Relaxed structures from a DFT study of Al on Cu's site paired with one Cu vacancy in Cu2Al3 (P-3m1)

They can include metastable forms and reference structures, such as a clean host or a free molecule. Learned potentials proposed many of the starting structures, and made any amorphous part.

A periodic cell (Al82Cu52), relaxed in r2SCAN:
134
Lattice="6.1526 -10.6565 0 -6.1526 -10.6565 0 0 0 -14.975" pbc="T T T"
Al -4.098 -14.205 -14.953
Al 4.099 -14.209 -14.973
Al -0.002 -7.105 -14.973
Cu -0.002 -16.572 -14.185
Cu -2.049 -13.022 -14.158
Cu 2.051 -13.024 -14.18
Cu -4.1 -9.474 -14.185
Cu 0 -9.471 -14.18
Cu 4.103 -9.47 -14.243
Cu -2.054 -5.921 -14.184
Cu 2.046 -5.918 -14.172
Cu -0.001 -2.371 -14.172
Al -0.006 -18.947 -13.249
Al -2.05 -15.397 -13.223
Al 2.05 -15.393 -13.234
Al -4.106 -11.836 -13.223
Al 0.002 -11.838 -13.214
Al 4.105 -11.831 -13.239
Al -2.053 -8.287 -13.235
Al 2.06 -8.288 -13.239
Al -0.001 -4.736 -13.22
Al 0.001 -16.576 -11.738
Al -2.054 -13.025 -11.713
Al 2.06 -13.025 -11.741
Al -4.102 -9.47 -11.738
Al 0.003 -9.462 -11.741
Al 4.103 -9.47 -11.747
Al -2.049 -5.918 -11.738
Al 2.052 -5.92 -11.729
Al 0 -2.365 -11.729
Cu -0.002 -18.945 -10.798
Cu -2.049 -15.4 -10.772
Cu 2.056 -15.391 -10.787
Cu -4.108 -11.833 -10.772
Cu 0.008 -11.835 -10.78
Cu 4.104 -11.837 -10.794
Cu -2.048 -8.283 -10.787
Cu 2.053 -8.286 -10.794
Cu 0.005 -4.732 -10.772
Al 2.045 -17.763 -10.001
Al -4.088 -14.199 -9.97
Al 0.001 -14.212 -9.99
Al -2.054 -10.652 -9.99
Al 2.067 -10.646 -9.991
Al 6.144 -10.65 -9.986
Al 0.008 -7.099 -9.98
Al 4.102 -7.113 -9.985
Al -2.044 -3.546 -9.98
Cu -0.005 -16.58 -9.196
Cu -2.034 -13.013 -9.163
Cu 2.06 -13.03 -9.218
Cu -4.108 -9.473 -9.196
Cu -0.001 -9.46 -9.218
Cu 4.105 -9.47 -9.156
Cu -2.049 -5.918 -9.2
Cu 2.058 -5.91 -9.19
Cu 0.011 -2.365 -9.19
Al 2.041 -15.421 -8.254
Al 0.033 -11.82 -8.267
Al -2.081 -8.281 -8.254
Al -0.008 -18.948 -8.239
Al -2.042 -15.395 -8.226
Al -4.101 -11.83 -8.226
Al 4.119 -11.82 -8.246
Al 2.076 -8.282 -8.246
Al 0.007 -4.731 -8.233
Al 2.159 -13.105 -6.793
Al -0.016 -9.336 -6.793
Al -0.001 -16.593 -6.743
Al -2.057 -13.027 -6.721
Al -4.117 -9.463 -6.744
Al -2.039 -5.912 -6.747
Al 2.049 -5.917 -6.741
Al 0.001 -2.369 -6.741
Al 4.1 -9.472 -6.646
Cu 0.003 -18.942 -5.786
Cu -2.047 -15.433 -5.768
Cu 2.058 -15.411 -5.803
Cu 4.099 -11.855 -5.785
Cu -4.136 -11.815 -5.768
Cu -2.064 -8.271 -5.803
Cu 2.036 -8.281 -5.785
Cu 0.007 -4.73 -5.785
Al 0.165 -11.743 -5.718
Al 2.044 -17.763 -4.996
Al 0.004 -14.263 -4.964
Al -4.087 -14.199 -4.989
Al -2.097 -10.623 -4.964
Al -0.009 -7.1 -4.984
Al -2.053 -3.56 -4.983
Al 6.032 -10.597 -4.915
Al 4.092 -7.237 -4.915
Al 2.398 -10.455 -4.648
Cu -0.028 -16.613 -4.198
Cu -2.021 -13.006 -4.18
Cu 2.024 -12.953 -4.229
Cu -4.149 -9.477 -4.198
Cu 0.048 -9.529 -4.229
Cu -2.058 -5.923 -4.197
Cu 2.064 -5.912 -4.206
Cu 0.013 -2.359 -4.206
Al -0.058 -18.977 -3.253
Al 2.047 -15.392 -3.258
Al -2.053 -8.29 -3.258
Al -2.056 -15.394 -3.238
Al 4.151 -11.902 -3.225
Al -4.106 -11.843 -3.238
Al 2.021 -8.213 -3.225
Al -0.001 -4.736 -3.248
Al -0.015 -11.848 -3.131
Al 4.049 -9.502 -1.919
Al -0.001 -16.592 -1.752
Al -4.117 -9.463 -1.752
Al -2.071 -13.035 -1.726
Al 2.064 -13.036 -1.743
Al -0.004 -9.454 -1.743
Al -2.054 -5.921 -1.749
Al 2.049 -5.895 -1.734
Al 0.019 -2.381 -1.734
Cu -0.033 -18.963 -0.809
Cu -2.048 -15.393 -0.794
Cu 2.047 -15.398 -0.806
Cu -4.102 -11.836 -0.794
Cu 4.104 -11.838 -0.794
Cu -2.058 -8.288 -0.806
Cu 2.053 -8.286 -0.794
Cu -0.002 -4.736 -0.789
Cu 0.001 -11.838 -0.745
Al 2.038 -17.767 -0.012
Al -0.001 -14.21 0
Al -2.054 -10.654 0
Al 2.054 -10.653 -0.005
Al 4.097 -7.1 -0.008
Al 0 -0.005 -0.009

A periodic cell (Al82Cu52), relaxed in r2SCAN:
134
Lattice="6.1526 -10.6565 0 -6.1526 -10.6565 0 0 0 -14.975" pbc="T T T"
Al -4.102 -7.104 -14.957
Al 0 -7.098 -14.956
Al 4.102 -7.104 -14.957
Al -2.046 -3.555 -14.956
Al 2.045 -3.554 -14.955
Al 0 0.001 -14.957
Cu 0 -16.524 -14.207
Cu -2.063 -13.032 -14.18
Cu 2.063 -13.032 -14.18
Cu -4.056 -9.499 -14.207
Cu 0.001 -9.457 -14.18
Cu 4.056 -9.498 -14.207
Cu -2.049 -5.919 -14.17
Cu 2.049 -5.918 -14.171
Cu 0 -2.369 -14.17
Al 0 -18.945 -13.25
Al 0 -11.84 -13.343
Al -2.051 -15.386 -13.227
Al 2.051 -15.387 -13.228
Al -4.097 -11.844 -13.227
Al 4.097 -11.844 -13.227
Al -2.045 -8.291 -13.227
Al 2.046 -8.29 -13.227
Al 0 -4.736 -13.216
Al 0 -16.571 -11.752
Al -4.096 -9.475 -11.752
Al 4.096 -9.475 -11.752
Al -2.047 -13.022 -11.735
Al 2.047 -13.022 -11.736
Al 0 -9.477 -11.735
Al -2.056 -5.923 -11.732
Al 2.055 -5.923 -11.732
Al 0 -2.362 -11.732
Cu 0 -18.945 -10.805
Cu -2.05 -15.396 -10.782
Cu 2.05 -15.396 -10.782
Cu -4.104 -11.838 -10.782
Cu 0 -11.84 -10.827
Cu 4.104 -11.838 -10.782
Cu -2.054 -8.288 -10.782
Cu 2.054 -8.287 -10.782
Cu 0 -4.736 -10.767
Al 2.049 -17.762 -9.997
Al -4.095 -14.204 -9.983
Al 0 -14.203 -9.998
Al 4.094 -14.204 -9.983
Al -2.046 -10.659 -9.997
Al 2.046 -10.659 -9.997
Al 6.152 -10.654 -9.996
Al 0 -7.112 -9.983
Al 4.103 -7.105 -9.997
Cu 0 -16.574 -9.203
Cu -2.049 -13.022 -9.186
Cu 2.048 -13.023 -9.186
Cu -4.1 -9.473 -9.203
Cu 0 -9.475 -9.186
Cu 4.1 -9.473 -9.203
Cu -2.048 -5.919 -9.195
Cu 2.048 -5.918 -9.195
Cu -0.001 -2.371 -9.195
Al 0 -18.944 -8.252
Al -2.048 -15.405 -8.248
Al 2.048 -15.407 -8.248
Al -4.114 -11.831 -8.248
Al 0 -11.84 -8.248
Al 4.112 -11.831 -8.248
Al -2.064 -8.284 -8.248
Al 2.065 -8.282 -8.248
Al 0 -4.736 -8.229
Al -2.113 -13.058 -6.753
Al 2.112 -13.06 -6.754
Al 0.002 -9.4 -6.754
Al 0 -16.58 -6.743
Al -4.105 -9.47 -6.743
Al 4.105 -9.47 -6.743
Al -2.042 -5.916 -6.745
Al 2.042 -5.913 -6.745
Al -0.001 -2.378 -6.744
Cu 0 -18.944 -5.795
Cu -2.062 -15.402 -5.8
Cu 2.063 -15.403 -5.8
Cu -4.118 -11.844 -5.8
Cu 4.116 -11.844 -5.799
Cu -2.054 -8.274 -5.799
Cu 2.055 -8.271 -5.8
Cu 0 -4.736 -5.773
Al 0 -11.84 -5.625
Al -4.091 -14.201 -4.969
Al 4.091 -14.202 -4.969
Al 6.152 -10.655 -5
Al -4.102 -7.105 -5
Al 0 -7.116 -4.969
Al 4.103 -7.104 -5
Al 0 -14.315 -4.925
Al -2.143 -10.604 -4.924
Al 2.142 -10.602 -4.925
Cu 0 -16.619 -4.174
Cu -1.994 -12.993 -4.191
Cu 1.993 -12.991 -4.192
Cu -4.139 -9.451 -4.173
Cu -0.001 -9.537 -4.191
Cu 4.138 -9.451 -4.173
Cu -2.049 -5.919 -4.195
Cu 2.048 -5.919 -4.195
Cu 0 -2.37 -4.194
Al 0 -18.945 -3.225
Al -2.061 -15.405 -3.242
Al 2.061 -15.403 -3.242
Al -4.116 -11.843 -3.241
Al 4.116 -11.844 -3.241
Al -2.056 -8.273 -3.241
Al 2.055 -8.274 -3.242
Al -0.001 -4.735 -3.234
Al -0.002 -11.84 -2.873
Al 0 -16.58 -1.74
Al -2.094 -13.049 -1.735
Al 2.091 -13.048 -1.735
Al -4.106 -9.47 -1.74
Al 4.105 -9.47 -1.74
Al 0 -9.424 -1.735
Al -2.053 -5.921 -1.732
Al 2.052 -5.921 -1.732
Al 0 -2.365 -1.732
Cu 0 -18.945 -0.782
Cu -2.035 -15.388 -0.783
Cu 2.034 -15.388 -0.784
Cu -4.09 -11.828 -0.782
Cu 4.088 -11.828 -0.783
Cu -2.055 -8.305 -0.782
Cu 2.055 -8.304 -0.783
Cu -0.001 -4.735 -0.788
Al 0 -14.05 -0.129
Al -1.913 -10.736 -0.13
Al 1.914 -10.735 -0.127

A periodic cell (Al82Cu52), relaxed in r2SCAN:
134
Lattice="6.1526 -10.6565 0 -6.1526 -10.6565 0 0 0 -14.975" pbc="T T T"
Al 0.012 -14.193 -14.968
Al 4.094 -14.196 -14.968
Al -2.031 -10.654 -14.968
Al 2.044 -10.661 -14.966
Al 6.145 -10.66 -14.97
Al -4.094 -7.1 -14.973
Al 0.007 -7.117 -14.967
Al 4.094 -7.109 -14.97
Al 2.049 -3.553 -14.961
Cu -0.005 -16.573 -14.203
Cu -2.057 -13.028 -14.182
Cu -4.101 -9.478 -14.203
Cu 4.102 -9.472 -14.177
Cu -2.039 -5.914 -14.203
Cu 2.05 -5.917 -14.16
Cu 0.002 -2.37 -14.16
Cu 2.054 -13.023 -14.139
Cu 0.003 -9.471 -14.139
Al 0.004 -18.943 -13.238
Al -2.05 -15.392 -13.208
Al 2.055 -15.39 -13.24
Al -4.1 -11.84 -13.208
Al 0.004 -11.838 -13.23
Al 4.092 -11.839 -13.218
Al -2.046 -8.286 -13.24
Al 2.047 -8.297 -13.218
Al 0 -4.736 -13.198
Al -2.054 -5.922 -11.752
Al 0.005 -16.575 -11.749
Al -2.047 -13.023 -11.738
Al -4.097 -9.469 -11.748
Al 4.117 -9.464 -11.724
Al 2.051 -5.927 -11.715
Al -0.005 -2.364 -11.715
Al 2.043 -13.042 -11.626
Al -0.019 -9.47 -11.626
Cu 0.008 -18.94 -10.81
Cu -2.008 -15.38 -10.757
Cu 2.051 -15.415 -10.805
Cu -0.032 -11.859 -10.792
Cu -4.069 -11.81 -10.757
Cu 4.083 -11.823 -10.774
Cu -2.07 -8.277 -10.804
Cu 2.057 -8.313 -10.774
Cu -0.033 -4.755 -10.739
Al 2.042 -17.766 -10.033
Al -4.097 -14.206 -10.027
Al 1.955 -10.712 -10.018
Al 6.139 -10.649 -9.994
Al 4.101 -7.121 -9.994
Al 0.118 -14.165 -9.907
Al 3.992 -14.163 -9.933
Al -1.954 -10.576 -9.906
Al -0.015 -7.223 -9.932
Cu -0.017 -16.574 -9.206
Cu -2.052 -13.025 -9.216
Cu -4.108 -9.488 -9.206
Cu 4.024 -9.518 -9.161
Cu -2.036 -5.911 -9.218
Cu 2.037 -5.891 -9.201
Cu 0.019 -2.395 -9.201
Al 0.005 -18.942 -8.273
Al 2.051 -15.448 -8.281
Al 4.15 -11.956 -8.29
Al -0.036 -11.861 -8.32
Al -2.099 -8.26 -8.281
Al 1.975 -8.189 -8.29
Al -2.057 -15.382 -8.241
Al -4.095 -11.852 -8.24
Al 0.001 -4.736 -8.233
Al 2.059 -10.652 -7.365
Al 2.038 -13.214 -6.886
Al -0.171 -9.389 -6.887
Al -0.003 -16.581 -6.749
Al -2.024 -13.009 -6.735
Al -4.107 -9.473 -6.749
Al 4.244 -9.391 -6.71
Al -2.052 -5.921 -6.747
Al 2.059 -5.922 -6.726
Al 0.003 -2.36 -6.726
Cu 0.09 -11.788 -5.867
Cu 0.038 -18.923 -5.771
Cu -2.042 -15.388 -5.786
Cu 2.049 -15.426 -5.784
Cu -4.093 -11.835 -5.786
Cu 4.032 -11.82 -5.846
Cu 2.034 -8.36 -5.846
Cu -2.081 -8.273 -5.784
Cu -0.001 -4.737 -5.786
Al -4.101 -14.208 -4.987
Al -0.003 -14.181 -5.006
Al -2.028 -10.673 -5.006
Al -4.096 -7.101 -4.962
Al 0.018 -7.104 -5.005
Al 4.077 -7.104 -4.991
Al -2.041 -3.537 -5.005
Al -0.012 -0.021 -4.991
Al 2.067 -10.647 -4.708
Cu -0.007 -16.569 -4.209
Cu -2.071 -13.036 -4.182
Cu 2.06 -13.045 -4.23
Cu -4.098 -9.482 -4.209
Cu -0.013 -9.455 -4.23
Cu 4.137 -9.452 -4.163
Cu -2.04 -5.914 -4.205
Cu 2.051 -5.897 -4.169
Cu 0.02 -2.379 -4.169
Al -0.029 -11.857 -3.278
Al 4.138 -11.861 -3.258
Al 2.051 -8.247 -3.258
Al 0.009 -18.94 -3.233
Al -2.051 -15.386 -3.231
Al 2.055 -15.383 -3.249
Al -4.096 -11.844 -3.231
Al -2.041 -8.29 -3.249
Al 0.002 -4.735 -3.229
Al 0.002 -16.571 -1.759
Al 2.052 -13.018 -1.753
Al -4.096 -9.473 -1.759
Al 0.006 -9.475 -1.753
Al -2.05 -5.92 -1.758
Al -2.054 -13.026 -1.737
Al 4.104 -9.471 -1.737
Al 2.053 -5.908 -1.723
Al 0.011 -2.373 -1.723
Cu 0.009 -18.94 -0.791
Cu -2.04 -15.39 -0.773
Cu 2.053 -15.392 -0.806
Cu -4.094 -11.832 -0.773
Cu 0.003 -11.839 -0.823
Cu 4.098 -11.837 -0.801
Cu -2.049 -8.287 -0.806
Cu 2.052 -8.293 -0.801
Cu -0.008 -4.741 -0.767

A periodic cell (Al82Cu52), relaxed in r2SCAN:
134
Lattice="6.1526 -10.6565 0 -6.1526 -10.6565 0 0 0 -14.975" pbc="T T T"
Al -4.095 -14.208 -14.97
Cu -0.009 -16.567 -14.206
Cu -2.05 -13.024 -14.169
Cu -4.098 -9.476 -14.206
Cu 0.002 -9.471 -14.162
Cu 4.096 -9.474 -14.187
Cu -2.043 -5.916 -14.2
Cu 2.054 -5.918 -14.163
Cu 0.01 -2.373 -14.185
Cu 2.049 -13.025 -14.132
Al 0.003 -18.937 -13.251
Al -2.046 -15.386 -13.207
Al 2.051 -15.396 -13.241
Al -4.095 -11.839 -13.219
Al 0.008 -11.839 -13.22
Al 4.1 -11.847 -13.239
Al -2.051 -8.283 -13.238
Al 2.051 -8.296 -13.222
Al 0.001 -4.739 -13.208
Al 0.007 -16.571 -11.748
Al -2.036 -13.015 -11.725
Al -4.099 -9.467 -11.747
Al -0.02 -9.471 -11.704
Al 4.129 -9.474 -11.731
Al -2.056 -5.92 -11.748
Al 2.06 -5.925 -11.718
Al 0.011 -2.37 -11.743
Al 2.046 -13.062 -11.627
Cu 0.009 -18.939 -10.814
Cu -2.006 -15.372 -10.752
Cu 2.049 -15.421 -10.796
Cu 4.141 -11.861 -10.806
Cu -4.096 -11.824 -10.775
Cu -2.064 -8.276 -10.803
Cu 2.066 -8.319 -10.784
Cu -0.028 -4.73 -10.753
Cu -0.019 -11.845 -10.738
Al 2.073 -10.764 -10.13
Al -0.003 -21.297 -9.986
Al -2.043 -17.766 -10.001
Al -4.093 -14.199 -10.022
Al -2.033 -10.639 -9.975
Al -4.102 -7.114 -10.011
Al 0.007 -7.138 -9.995
Al 3.993 -14.177 -9.93
Al 0.129 -14.148 -9.879
Cu -0.003 -16.559 -9.204
Cu -2.054 -13.039 -9.198
Cu -4.09 -9.481 -9.191
Cu 4.061 -9.491 -9.159
Cu -2.03 -5.933 -9.205
Cu 2.049 -5.863 -9.195
Cu 0.011 -2.394 -9.213
Cu 0.087 -9.549 -9.122
Al 0.026 -18.93 -8.267
Al 2.073 -15.434 -8.267
Al 4.153 -11.952 -8.305
Al -2.028 -8.3 -8.256
Al 2.052 -8.118 -8.263
Al -2.05 -15.386 -8.23
Al -4.114 -11.851 -8.239
Al -0.005 -4.731 -8.23
Al -0.097 -11.953 -8.101
Al 2.063 -10.633 -7.489
Al 1.999 -13.163 -6.874
Al 0.004 -16.571 -6.746
Al -2.101 -13.026 -6.709
Al -4.096 -9.473 -6.746
Al -0.124 -9.482 -6.672
Al 4.247 -9.386 -6.715
Al -2.055 -5.935 -6.738
Al 2.049 -5.89 -6.709
Al -0.023 -2.353 -6.721
Cu 3.99 -11.802 -5.856
Cu 0.048 -18.917 -5.782
Cu -2.036 -15.387 -5.773
Cu 2.038 -15.401 -5.778
Cu -4.126 -11.828 -5.772
Cu -2.081 -8.291 -5.763
Cu 2.053 -8.334 -5.819
Cu -0.015 -4.729 -5.786
Al -0.014 -14.066 -5.097
Al 2.053 -17.748 -4.955
Al 4.106 -14.183 -5.001
Al -1.971 -10.734 -5.048
Al 6.118 -10.667 -4.981
Al 0.014 -7.099 -4.991
Al 4.092 -7.1 -4.976
Al 2.041 -3.557 -4.966
Al 1.945 -10.691 -4.847
Cu -0.006 -16.526 -4.225
Cu -2.077 -13.04 -4.181
Cu 2.054 -13.043 -4.238
Cu -4.084 -9.493 -4.224
Cu 4.066 -9.474 -4.193
Cu -0.039 -9.448 -4.17
Cu -2.041 -5.906 -4.202
Cu 2.05 -5.909 -4.162
Cu 0.016 -2.373 -4.174
Al -0.01 -18.939 -3.259
Al 2.05 -15.374 -3.252
Al -0.032 -11.863 -3.349
Al 4.112 -11.857 -3.272
Al -2.051 -15.383 -3.228
Al -4.1 -11.844 -3.229
Al -2.06 -8.279 -3.234
Al 2.034 -8.265 -3.247
Al 0.001 -4.73 -3.23
Al 0.001 -16.569 -1.77
Al 2.047 -13.016 -1.757
Al -4.106 -9.472 -1.768
Al 4.093 -9.475 -1.755
Al -2.054 -5.913 -1.758
Al -2.055 -13.025 -1.735
Al -0.007 -9.476 -1.738
Al 2.055 -5.913 -1.726
Al 0.003 -2.364 -1.739
Cu -0.001 -18.94 -0.813
Cu -2.04 -15.394 -0.771
Cu 2.049 -15.39 -0.808
Cu -4.104 -11.831 -0.777
Cu -0.002 -11.841 -0.845
Cu 4.1 -11.837 -0.815
Cu -2.062 -8.282 -0.792
Cu 2.051 -8.294 -0.79
Cu -0.006 -4.733 -0.771
Al 2.046 -17.754 -0.006
Al 0.01 -14.189 -0.001
Al 4.089 -14.195 0
Al -2.034 -10.66 -0.002
Al 2.041 -10.671 -0.001
Al 6.142 -10.655 -0.002
Al 0.005 -7.112 0
Al 4.098 -7.109 -0.001

A periodic cell (Al82Cu52), relaxed in r2SCAN:
134
Lattice="6.1526 -10.6565 0 -6.1526 -10.6565 0 0 0 -14.975" pbc="T T T"
Al 2.05 -17.749 -14.973
Al 0.005 -14.204 -14.97
Al 4.087 -14.201 -14.968
Al -2.055 -10.655 -14.972
Al 2.048 -10.665 -14.969
Al 6.141 -10.663 -14.973
Al -0.001 -7.101 -14.967
Al 4.092 -7.1 -14.972
Al 2.047 -3.554 -14.968
Cu -0.008 -16.576 -14.185
Cu -2.056 -13.026 -14.181
Cu -4.109 -9.47 -14.189
Cu -0.002 -9.469 -14.182
Cu 4.096 -9.468 -14.185
Cu -2.048 -5.918 -14.182
Cu 2.043 -5.916 -14.157
Cu -0.002 -2.373 -14.182
Cu 2.05 -13.025 -14.14
Al -0.007 -18.942 -13.226
Al -2.055 -15.393 -13.217
Al 2.05 -15.389 -13.233
Al -4.108 -11.843 -13.229
Al 0.006 -11.845 -13.224
Al 4.097 -11.843 -13.233
Al -2.053 -8.283 -13.229
Al 2.048 -8.286 -13.218
Al -0.009 -4.732 -13.204
Al 0.002 -16.574 -11.739
Al -2.053 -13.022 -11.739
Al -4.101 -9.474 -11.737
Al -0.004 -9.473 -11.739
Al 4.099 -9.477 -11.739
Al -2.058 -5.918 -11.735
Al 2.044 -5.917 -11.71
Al -0.007 -2.364 -11.735
Al 2.062 -13.031 -11.626
Cu -0.005 -18.943 -10.786
Cu -2.022 -15.373 -10.768
Cu 2.056 -15.413 -10.789
Cu -4.102 -11.84 -10.79
Cu -0.005 -11.838 -10.797
Cu 4.12 -11.836 -10.788
Cu -2.052 -8.291 -10.789
Cu 2.046 -8.325 -10.769
Cu -0.051 -4.707 -10.746
Al -6.145 -10.653 -10.004
Al -2.053 -10.657 -9.989
Al -4.102 -7.115 -10.004
Al 0 -7.105 -9.992
Al 4.093 -7.101 -10.007
Al 2.051 -3.552 -9.993
Al 0.103 -14.171 -9.944
Al 2.069 -10.765 -9.946
Al 3.953 -14.124 -9.838
Cu -0.008 -16.575 -9.204
Cu -2.023 -13.041 -9.21
Cu -4.101 -9.474 -9.19
Cu 0.027 -9.488 -9.21
Cu 4.096 -9.468 -9.204
Cu -2.048 -5.907 -9.206
Cu 2.044 -5.916 -9.186
Cu -0.011 -2.379 -9.207
Al 2.035 -15.438 -8.265
Al 0.078 -11.886 -8.326
Al -4.101 -11.839 -8.257
Al 4.132 -11.806 -8.265
Al -2.053 -8.291 -8.257
Al 0.001 -18.947 -8.244
Al -2.05 -15.411 -8.249
Al 2.067 -8.28 -8.249
Al -0.005 -4.734 -8.234
Al 2.161 -13.09 -6.995
Al -2.101 -13.062 -6.77
Al 0.009 -9.41 -6.771
Al -0.008 -16.587 -6.739
Al -4.102 -9.474 -6.744
Al 4.105 -9.462 -6.739
Al -2.047 -5.923 -6.747
Al 2.034 -5.91 -6.741
Al 0.003 -2.37 -6.747
Cu 0.002 -18.947 -5.784
Cu -2.069 -15.4 -5.798
Cu 2.047 -15.381 -5.814
Al 0.063 -11.878 -5.8
Cu -4.099 -11.844 -5.797
Cu 4.088 -11.845 -5.814
Cu -2.047 -8.291 -5.797
Cu 2.048 -8.268 -5.798
Cu -0.011 -4.731 -5.785
Al 4.088 -14.202 -4.996
Al -4.099 -7.099 -5.006
Al -0.004 -7.099 -4.978
Al 4.098 -7.103 -4.993
Al 2.044 -3.553 -4.977
Al -0.005 -0.006 -5.005
Al -0.022 -14.303 -4.921
Al -2.095 -10.633 -4.938
Al 2.121 -10.591 -4.922
Cu 1.997 -12.994 -4.29
Cu -0.002 -16.62 -4.177
Cu -2.043 -13.017 -4.194
Cu -4.121 -9.463 -4.19
Cu -0.005 -9.487 -4.196
Cu 4.138 -9.451 -4.177
Cu -2.054 -5.913 -4.199
Cu 2.046 -5.919 -4.185
Cu -0.009 -2.371 -4.199
Al 2.056 -15.387 -3.261
Al 4.098 -11.849 -3.261
Al 0.005 -18.949 -3.226
Al -2.064 -15.404 -3.236
Al -4.122 -11.849 -3.241
Al -0.02 -11.832 -3.17
Al -2.055 -8.268 -3.241
Al 2.052 -8.275 -3.237
Al -0.009 -4.732 -3.239
Al 2.05 -13.025 -1.759
Al -0.001 -16.578 -1.743
Al -2.075 -13.033 -1.738
Al -4.102 -9.474 -1.748
Al -0.006 -9.451 -1.739
Al 4.102 -9.473 -1.743
Al -2.056 -5.914 -1.745
Al 2.041 -5.916 -1.728
Al -0.01 -2.368 -1.745
Cu 0 -18.946 -0.777
Cu -2.05 -15.391 -0.787
Cu 2.046 -15.385 -0.814
Cu -4.111 -11.839 -0.792
Cu -0.007 -11.838 -0.77
Cu 4.092 -11.842 -0.814
Cu -2.057 -8.283 -0.792
Cu 2.049 -8.293 -0.788
Cu -0.011 -4.731 -0.779

A periodic cell (Al82Cu52), relaxed in r2SCAN:
134
Lattice="6.1526 -10.6565 0 -6.1526 -10.6565 0 0 0 -14.975" pbc="T T T"
Al -4.098 -14.206 -14.971
Al -2.026 -10.656 -14.972
Al 2.035 -10.665 -14.971
Al 0.004 -7.12 -14.971
Al 4.098 -7.11 -14.97
Cu -0.003 -16.568 -14.216
Cu -2.057 -13.029 -14.178
Cu -4.096 -9.479 -14.206
Cu 4.099 -9.477 -14.19
Cu -2.04 -5.91 -14.203
Cu 2.049 -5.915 -14.175
Cu 0.002 -2.373 -14.175
Cu 2.058 -13.028 -14.139
Cu 0.005 -9.471 -14.131
Al 0.002 -18.941 -13.252
Al -2.048 -15.395 -13.215
Al 2.053 -15.393 -13.235
Al -4.1 -11.841 -13.219
Al 0.007 -11.845 -13.235
Al 4.094 -11.842 -13.223
Al -2.046 -8.285 -13.242
Al 2.054 -8.296 -13.222
Al 0.001 -4.736 -13.199
Al 0.003 -16.58 -11.756
Al -2.057 -5.927 -11.756
Al -2.045 -13.033 -11.733
Al -4.103 -9.464 -11.743
Al 4.12 -9.464 -11.726
Al 2.057 -5.932 -11.727
Al -0.001 -2.361 -11.734
Al 2.039 -13.051 -11.633
Al -0.009 -9.469 -11.628
Cu 0.005 -18.935 -10.831
Cu -2.014 -15.4 -10.77
Cu 2.042 -15.429 -10.796
Cu -0.023 -11.876 -10.788
Cu -4.089 -11.816 -10.784
Cu 4.094 -11.828 -10.786
Cu -2.064 -8.268 -10.812
Cu 2.066 -8.307 -10.782
Cu -0.026 -4.755 -10.74
Al 1.958 -10.711 -10.079
Al -4.082 -14.2 -10.032
Al 3.992 -14.178 -9.977
Al -1.967 -10.6 -10.035
Al 6.139 -10.64 -9.985
Al -0.003 -7.216 -9.954
Al -4.106 -7.129 -10.004
Al 4.109 -7.131 -9.998
Al 0.102 -14.169 -9.915
Cu -0.004 -16.573 -9.204
Cu -2.04 -13.018 -9.203
Cu -4.085 -9.505 -9.183
Cu -2.033 -5.911 -9.223
Cu 2.049 -5.879 -9.207
Cu 0 -2.423 -9.222
Cu 3.999 -9.538 -9.138
Al 0.015 -18.949 -8.28
Al 2.075 -15.415 -8.274
Al 4.141 -12.024 -8.304
Al -4.162 -11.907 -8.264
Al -2.013 -8.258 -8.294
Al 1.953 -8.161 -8.28
Al -2.047 -15.371 -8.244
Al 0.017 -11.898 -8.244
Al -0.003 -4.745 -8.23
Cu -2.053 -10.679 -7.51
Al 2.119 -10.645 -7.446
Al 0.008 -16.571 -6.753
Al 1.962 -13.173 -6.833
Al -0.05 -9.414 -6.775
Al -2.012 -13.06 -6.7
Al -4.15 -9.43 -6.726
Al 4.25 -9.354 -6.702
Al -2.054 -5.948 -6.74
Al 2.07 -5.901 -6.723
Al -0.008 -2.353 -6.715
Cu 3.993 -11.796 -5.861
Cu 0.037 -18.899 -5.762
Cu -2.027 -15.396 -5.771
Cu 2.05 -15.419 -5.776
Cu -4.093 -11.823 -5.797
Cu -2.061 -8.298 -5.781
Cu 2.067 -8.313 -5.808
Cu -0.007 -4.731 -5.786
Al -4.106 -14.197 -4.989
Al 4.111 -14.178 -4.993
Al 0.001 -14.091 -5.045
Al -1.963 -10.716 -4.971
Al 6.134 -10.678 -4.987
Al -4.078 -7.102 -4.953
Al 0.008 -7.092 -4.992
Al 4.093 -7.096 -4.951
Al 1.963 -10.682 -4.815
Cu 0.005 -16.536 -4.225
Cu -2.068 -13.045 -4.177
Cu 2.064 -13.041 -4.219
Cu -4.088 -9.49 -4.204
Cu 4.088 -9.474 -4.183
Cu -0.019 -9.43 -4.193
Cu -2.041 -5.889 -4.192
Cu 2.05 -5.897 -4.173
Cu 0.013 -2.38 -4.153
Al -0.02 -11.855 -3.352
Al 4.117 -11.857 -3.262
Al 0.002 -18.945 -3.243
Al -2.049 -15.38 -3.226
Al 2.058 -15.372 -3.24
Al -4.099 -11.847 -3.238
Al -2.049 -8.271 -3.246
Al 2.04 -8.258 -3.244
Al 0.003 -4.728 -3.223
Al 0.005 -16.572 -1.77
Al -4.099 -9.472 -1.762
Al 4.098 -9.473 -1.75
Al -2.051 -5.91 -1.753
Al -2.051 -13.025 -1.738
Al 2.053 -13.016 -1.749
Al 0 -9.469 -1.741
Al 2.055 -5.91 -1.732
Al 0.005 -2.366 -1.726
Cu 0.001 -11.837 -0.855
Cu 0.003 -18.939 -0.803
Cu -2.038 -15.397 -0.772
Cu 2.049 -15.393 -0.795
Cu -4.096 -11.829 -0.777
Cu 4.1 -11.832 -0.797
Cu -2.057 -8.282 -0.803
Cu 2.056 -8.289 -0.794
Cu -0.003 -4.739 -0.761
Al 0.01 -14.185 0
Al 4.093 -14.195 -0.001
Al 6.147 -10.657 0.001
Al -4.098 -7.102 -0.002
